Relaxed structures: P63mc CdBr2(0001) [4H polytype] on P4/n SrBr2(100)

6 cells of CdBr2(0001) on 1 of SrBr2(100), with [1-100] along [001]; the film is strained by +2.5% and −3.1% in the plane and +0.9% along its normal. The learned potential PET-MAD placed the film on the substrate, for up to three pairs of terminations. DFT then relaxed up to 6 Å on each side of the interface, with the rest of the substrate held and the rest of the film rigid, and the same atoms of each slab alone.

The interface (88 Br, 24 Cd and 20 Sr atoms), relaxed in r2SCAN+rVV10:
132
Lattice="7.0854 0 0 0 11.5981 0 0 0 60.48" pbc="T T F"
Br 0.745 10.405 6.813
Br 4.478 1.163 6.876
Sr 5.27 3.658 8.037
Sr 1.83 8.127 8.134
Br 0.86 2.472 8.455
Br 4.651 8.898 8.459
Sr 6.132 11.528 9.107
Br 6.99 5.934 9.19
Br 3.389 5.662 9.258
Br 4.362 2.34 10.578
Br 0.664 9.235 10.595
Sr 1.666 3.867 11.106
Sr 5.242 7.519 11.271
Br 0.682 1.004 11.802
Br 4.396 10.502 11.813
Br 6.33 4.777 12.796
Br 2.64 6.888 12.762
Sr 1.761 9.879 13.328
Sr 5.324 1.881 13.49
Br 2.64 3.352 14.12
Br 6.33 8.212 14.187
Br 0 0 15.209
Br 3.543 0 15.209
Sr 1.004 5.799 15.209
Br 6.33 3.386 16.231
Br 2.64 8.246 16.298
Sr 5.324 9.717 16.928
Sr 1.761 1.719 17.089
Br 6.33 6.821 17.622
Br 2.64 4.71 17.656
Br 4.446 1.089 18.561
Br 0.756 10.576 18.595
Sr 5.324 4.08 19.127
Sr 1.761 7.68 19.289
Br 4.446 9.151 19.919
Br 0.756 2.413 19.986
Sr 6.082 0 21.008
Br 0 5.799 21.008
Br 3.543 5.799 21.008
Br 0.756 9.185 22.03
Br 4.446 2.447 22.097
Sr 1.761 3.919 22.727
Sr 5.324 7.518 22.889
Br 0.756 1.022 23.421
Br 4.446 10.509 23.455
Br 6.363 4.793 24.393
Br 2.672 6.895 24.367
Sr 1.849 9.9 24.973
Sr 5.44 1.923 25.14
Br 2.688 3.349 25.601
Br 6.391 8.244 25.619
Sr 0.994 5.859 26.862
Br 3.746 0.155 27.027
Br 0.166 11.472 27.094
Br 6.309 3.322 27.791
Br 2.467 8.483 27.776
Sr 5.283 9.355 28.18
Sr 1.864 2.114 28.324
Br 2.815 4.775 28.99
Br 6.269 6.801 29.074
Br 0.749 0.934 31.415
Br 4.29 10.523 31.412
Br 4.232 2.803 31.573
Br 0.709 8.664 31.612
Br 0.593 4.773 31.712
Br 4.117 6.696 31.739
Cd 5.411 0.911 33.062
Cd 1.876 10.544 33.097
Cd 1.865 2.873 33.155
Cd 5.399 4.771 33.235
Cd 5.419 8.594 33.161
Cd 1.848 6.698 33.268
Br 3.028 0.86 34.629
Br 6.564 10.617 34.637
Br 6.602 2.764 34.728
Br 3.084 4.719 34.802
Br 6.621 6.731 34.813
Br 3.081 8.698 34.757
Br 0.794 0.902 37.887
Br 4.337 2.835 37.887
Br 0.794 4.768 37.887
Br 4.337 6.701 37.887
Br 0.794 8.634 37.887
Br 4.337 10.567 37.887
Cd 3.152 0.903 39.466
Cd 6.695 2.836 39.466
Cd 3.152 4.769 39.466
Cd 6.695 6.702 39.466
Cd 3.152 8.635 39.466
Cd 6.695 10.568 39.466
Br 5.512 0.903 41.045
Br 1.969 2.836 41.045
Br 5.512 4.769 41.045
Br 1.969 6.702 41.045
Br 5.512 8.635 41.045
Br 1.969 10.568 41.045
Br 0.765 0.899 44.245
Br 4.308 2.832 44.245
Br 0.765 4.765 44.245
Br 4.308 6.698 44.245
Br 0.765 8.631 44.245
Br 4.308 10.564 44.245
Cd 5.494 0.897 45.826
Cd 1.952 2.83 45.826
Cd 5.494 4.763 45.826
Cd 1.952 6.696 45.826
Cd 5.494 8.629 45.826
Cd 1.952 10.562 45.826
Br 3.135 0.898 47.407
Br 6.678 2.831 47.407
Br 3.135 4.764 47.407
Br 6.678 6.697 47.407
Br 3.135 8.63 47.407
Br 6.678 10.563 47.407
Br 0.863 0.899 50.553
Br 4.406 2.832 50.553
Br 0.863 4.765 50.553
Br 4.406 6.698 50.553
Br 0.863 8.632 50.553
Br 4.406 10.565 50.553
Cd 3.216 0.902 52.121
Cd 6.759 2.835 52.121
Cd 3.216 4.768 52.121
Cd 6.759 6.701 52.121
Cd 3.216 8.634 52.121
Cd 6.759 10.567 52.121
Br 5.573 0.902 53.694
Br 2.031 2.835 53.694
Br 5.573 4.768 53.694
Br 2.031 6.701 53.694
Br 5.573 8.634 53.694
Br 2.031 10.567 53.694

The strained slab of P63mc CdBr2(0001) [4H polytype] alone (48 Br and 24 Cd atoms), relaxed in r2SCAN+rVV10:
72
Lattice="7.0854 0 0 0 11.5981 0 0 0 35.84" pbc="T T F"
Br 0.694 0.909 6.872
Br 4.235 2.84 6.869
Br 0.69 4.777 6.87
Br 4.234 6.706 6.873
Br 0.691 8.64 6.875
Br 4.237 10.572 6.872
Cd 5.426 0.91 8.441
Cd 1.882 2.845 8.442
Cd 5.428 4.775 8.439
Cd 1.881 6.71 8.445
Cd 5.423 8.641 8.446
Cd 1.882 10.575 8.444
Br 3.072 0.909 10.008
Br 6.612 2.841 10.01
Br 3.069 4.772 10.007
Br 6.612 6.706 10.012
Br 3.07 8.64 10.012
Br 6.612 10.573 10.009
Br 0.78 0.908 13.164
Br 4.323 2.841 13.164
Br 0.78 4.774 13.164
Br 4.323 6.707 13.164
Br 0.78 8.64 13.164
Br 4.323 10.573 13.164
Cd 3.138 0.909 14.743
Cd 6.68 2.842 14.743
Cd 3.138 4.776 14.743
Cd 6.68 6.708 14.743
Cd 3.138 8.642 14.743
Cd 6.68 10.575 14.743
Br 5.498 0.909 16.322
Br 1.955 2.842 16.322
Br 5.498 4.776 16.322
Br 1.955 6.708 16.322
Br 5.498 8.642 16.322
Br 1.955 10.575 16.322
Br 0.751 0.905 19.522
Br 4.293 2.838 19.522
Br 0.751 4.771 19.522
Br 4.293 6.704 19.522
Br 0.751 8.637 19.522
Br 4.293 10.57 19.522
Cd 5.48 0.904 21.103
Cd 1.937 2.837 21.103
Cd 5.48 4.77 21.103
Cd 1.937 6.703 21.103
Cd 5.48 8.636 21.103
Cd 1.937 10.569 21.103
Br 3.121 0.905 22.684
Br 6.663 2.838 22.684
Br 3.121 4.771 22.684
Br 6.663 6.704 22.684
Br 3.121 8.637 22.684
Br 6.663 10.57 22.684
Br 0.849 0.906 25.83
Br 4.391 2.839 25.83
Br 0.849 4.772 25.83
Br 4.391 6.705 25.83
Br 0.849 8.638 25.83
Br 4.391 10.571 25.83
Cd 3.202 0.908 27.398
Cd 6.745 2.841 27.398
Cd 3.202 4.774 27.398
Cd 6.745 6.707 27.398
Cd 3.202 8.64 27.398
Cd 6.745 10.573 27.398
Br 5.559 0.908 28.971
Br 2.016 2.841 28.971
Br 5.559 4.774 28.971
Br 2.016 6.707 28.971
Br 5.559 8.64 28.971
Br 2.016 10.573 28.971

The interface (88 Br, 24 Cd and 20 Sr atoms), relaxed in r2SCAN+rVV10:
132
Lattice="7.0854 0 0 0 11.5981 0 0 0 64" pbc="T T F"
Br 3.372 5.701 7.643
Br 0.862 10.399 8.555
Sr 2.038 7.848 9.436
Sr 5.083 4.109 9.508
Br 0.535 2.468 9.901
Br 4.653 9.037 10.185
Br 7.038 5.952 10.808
Sr 6.344 11.437 10.931
Br 3.467 5.766 11.318
Br 4.283 2.246 11.863
Br 0.874 9.146 12.157
Sr 1.607 3.85 12.694
Sr 5.325 7.611 12.947
Br 0.724 1.019 13.446
Br 4.51 10.604 13.551
Br 6.33 4.777 14.445
Br 2.64 6.888 14.411
Sr 1.761 9.879 14.978
Sr 5.324 1.881 15.139
Br 2.64 3.352 15.769
Br 6.33 8.212 15.836
Br 0 0 16.858
Br 3.543 0 16.858
Sr 1.004 5.799 16.858
Br 6.33 3.386 17.88
Br 2.64 8.246 17.948
Sr 5.324 9.717 18.577
Sr 1.761 1.719 18.739
Br 2.64 4.71 19.305
Br 6.33 6.821 19.272
Br 4.446 1.089 20.21
Br 0.756 10.576 20.244
Sr 5.324 4.08 20.777
Sr 1.761 7.68 20.939
Br 0.756 2.413 21.635
Br 4.446 9.151 21.568
Sr 6.082 0 22.657
Br 0 5.799 22.657
Br 3.543 5.799 22.657
Br 4.446 2.447 23.747
Br 0.756 9.185 23.679
Sr 1.761 3.919 24.376
Sr 5.324 7.518 24.538
Br 0.756 1.022 25.071
Br 4.446 10.509 25.104
Br 2.563 6.803 25.952
Br 6.351 4.779 26.064
Sr 1.76 9.791 26.565
Sr 5.485 1.949 26.833
Br 6.212 8.248 27.35
Br 2.793 3.579 27.657
Br 3.592 0.051 28.156
Sr 0.737 5.954 28.556
Br 0.057 11.452 28.705
Br 2.463 8.336 29.322
Br 6.524 3.343 29.623
Sr 1.998 1.736 30.005
Sr 5.086 9.537 30.027
Br 6.345 7.041 30.984
Br 3.844 0.143 31.676
Br 1.66 3.573 34.239
Br 1.671 7.466 34.222
Br 5.207 5.5 34.265
Br 5.195 9.415 34.269
Br 1.559 11.336 34.347
Br 5.244 1.713 34.4
Cd 2.872 5.537 35.788
Cd 6.396 7.463 35.768
Cd 2.831 9.379 35.823
Cd 2.838 1.672 35.868
Cd 6.381 3.619 35.936
Cd 6.374 11.329 35.949
Br 0.525 5.558 37.386
Br 4.051 7.464 37.383
Br 0.491 9.347 37.426
Br 4.011 11.309 37.43
Br 0.524 1.686 37.484
Br 3.99 3.623 37.45
Br 5.301 1.654 40.581
Br 1.758 3.587 40.581
Br 5.301 5.52 40.581
Br 1.758 7.453 40.581
Br 5.301 9.386 40.581
Br 1.758 11.319 40.581
Cd 0.573 1.655 42.159
Cd 4.116 3.588 42.159
Cd 0.573 5.521 42.159
Cd 4.116 7.454 42.159
Cd 0.573 9.387 42.159
Cd 4.116 11.32 42.159
Br 2.933 1.655 43.739
Br 6.476 3.588 43.739
Br 2.933 5.521 43.739
Br 6.476 7.454 43.739
Br 2.933 9.387 43.739
Br 6.476 11.32 43.739
Br 5.272 1.651 46.939
Br 1.729 3.584 46.939
Br 5.272 5.517 46.939
Br 1.729 7.45 46.939
Br 5.272 9.383 46.939
Br 1.729 11.316 46.939
Cd 2.916 1.649 48.52
Cd 6.458 3.582 48.52
Cd 2.916 5.515 48.52
Cd 6.458 7.448 48.52
Cd 2.916 9.381 48.52
Cd 6.458 11.314 48.52
Br 0.556 1.65 50.101
Br 4.099 3.583 50.101
Br 0.556 5.516 50.101
Br 4.099 7.449 50.101
Br 0.556 9.382 50.101
Br 4.099 11.315 50.101
Br 5.37 1.651 53.247
Br 1.827 3.584 53.247
Br 5.37 5.517 53.247
Br 1.827 7.45 53.247
Br 5.37 9.383 53.247
Br 1.827 11.316 53.247
Cd 0.638 1.654 54.815
Cd 4.18 3.587 54.815
Cd 0.638 5.52 54.815
Cd 4.18 7.453 54.815
Cd 0.638 9.386 54.815
Cd 4.18 11.319 54.815
Br 2.995 1.654 56.388
Br 6.538 3.587 56.388
Br 2.995 5.52 56.388
Br 6.538 7.453 56.388
Br 2.995 9.386 56.388
Br 6.538 11.319 56.388

The interface (88 Br, 24 Cd and 20 Sr atoms), relaxed in r2SCAN+rVV10:
132
Lattice="7.0854 0 0 0 11.5981 0 0 0 64" pbc="T T F"
Br 0.213 6.102 7.638
Br 4.696 1.274 8.53
Sr 5.785 3.951 9.272
Sr 1.825 7.673 9.627
Br 4.557 9.011 10.083
Br 0.968 2.284 10.201
Br 3.59 5.57 10.807
Sr 5.91 0.094 11.032
Br 0.071 5.861 11.275
Br 0.755 9.338 11.966
Br 4.485 2.463 12.258
Sr 1.769 3.808 12.812
Sr 5.252 7.548 12.933
Br 0.718 0.964 13.552
Br 4.432 10.514 13.551
Br 2.64 6.888 14.444
Br 6.33 4.777 14.478
Sr 1.761 9.879 15.011
Sr 5.324 1.881 15.172
Br 2.64 3.352 15.802
Br 6.33 8.212 15.869
Br 0 0 16.891
Br 3.543 0 16.891
Sr 1.004 5.799 16.891
Br 6.33 3.386 17.913
Br 2.64 8.246 17.98
Sr 5.324 9.717 18.61
Sr 1.761 1.719 18.771
Br 2.64 4.71 19.338
Br 6.33 6.821 19.304
Br 4.446 1.089 20.243
Br 0.756 10.576 20.277
Sr 5.324 4.08 20.809
Sr 1.761 7.68 20.971
Br 4.446 9.151 21.601
Br 0.756 2.413 21.668
Sr 6.082 0 22.69
Br 0 5.799 22.69
Br 3.543 5.799 22.69
Br 0.756 9.185 23.712
Br 4.446 2.447 23.779
Sr 1.761 3.919 24.409
Sr 5.324 7.518 24.57
Br 0.756 1.022 25.103
Br 4.446 10.509 25.137
Br 6.377 4.818 26.039
Br 2.666 6.888 26.057
Sr 1.821 9.847 26.631
Sr 5.318 1.995 26.762
Br 2.607 3.333 27.311
Br 6.335 8.023 27.589
Br 6.996 11.531 28.256
Sr 1.174 5.676 28.554
Br 3.482 0.222 28.752
Br 6.116 3.507 29.417
Br 2.481 8.363 29.546
Sr 5.227 9.675 29.87
Sr 1.301 1.799 30.291
Br 2.447 4.431 31
Br 6.872 11.22 31.752
Br 4.735 3.816 34.208
Br 4.723 7.707 34.247
Br 1.186 1.876 34.253
Br 1.184 5.788 34.258
Br 1.216 9.568 34.408
Br 4.606 11.54 34.372
Cd 5.884 1.907 35.813
Cd 2.381 3.826 35.756
Cd 5.939 5.748 35.781
Cd 2.366 7.662 35.935
Cd 5.896 9.6 35.876
Cd 2.344 11.544 35.966
Br 3.544 1.939 37.426
Br 0.031 3.811 37.368
Br 3.592 5.719 37.385
Br 7.064 11.578 37.427
Br 7.06 7.654 37.454
Br 3.585 9.59 37.501
Br 1.28 1.878 40.581
Br 4.823 3.811 40.581
Br 1.28 5.744 40.581
Br 4.823 7.677 40.581
Br 1.28 9.61 40.581
Br 4.823 11.543 40.581
Cd 3.637 1.88 42.16
Cd 0.095 3.813 42.16
Cd 3.637 5.746 42.16
Cd 0.095 7.679 42.16
Cd 3.637 9.612 42.16
Cd 0.095 11.545 42.16
Br 5.997 1.88 43.739
Br 2.455 3.813 43.739
Br 5.997 5.746 43.739
Br 2.455 7.679 43.739
Br 5.997 9.612 43.739
Br 2.455 11.545 43.739
Br 1.25 1.875 46.939
Br 4.793 3.808 46.939
Br 1.25 5.741 46.939
Br 4.793 7.674 46.939
Br 1.25 9.607 46.939
Br 4.793 11.54 46.939
Cd 5.98 1.874 48.52
Cd 2.437 3.807 48.52
Cd 5.98 5.74 48.52
Cd 2.437 7.673 48.52
Cd 5.98 9.606 48.52
Cd 2.437 11.539 48.52
Br 3.62 1.875 50.101
Br 0.078 3.808 50.101
Br 3.62 5.741 50.101
Br 0.078 7.674 50.101
Br 3.62 9.607 50.101
Br 0.078 11.54 50.101
Br 1.348 1.876 53.247
Br 4.891 3.809 53.247
Br 1.348 5.742 53.247
Br 4.891 7.675 53.247
Br 1.348 9.608 53.247
Br 4.891 11.541 53.247
Cd 3.702 1.878 54.815
Cd 0.159 3.811 54.815
Cd 3.702 5.744 54.815
Cd 0.159 7.677 54.815
Cd 3.702 9.61 54.815
Cd 0.159 11.543 54.815
Br 6.059 1.879 56.388
Br 2.516 3.812 56.388
Br 6.059 5.745 56.388
Br 2.516 7.678 56.388
Br 6.059 9.611 56.388
Br 2.516 11.543 56.388
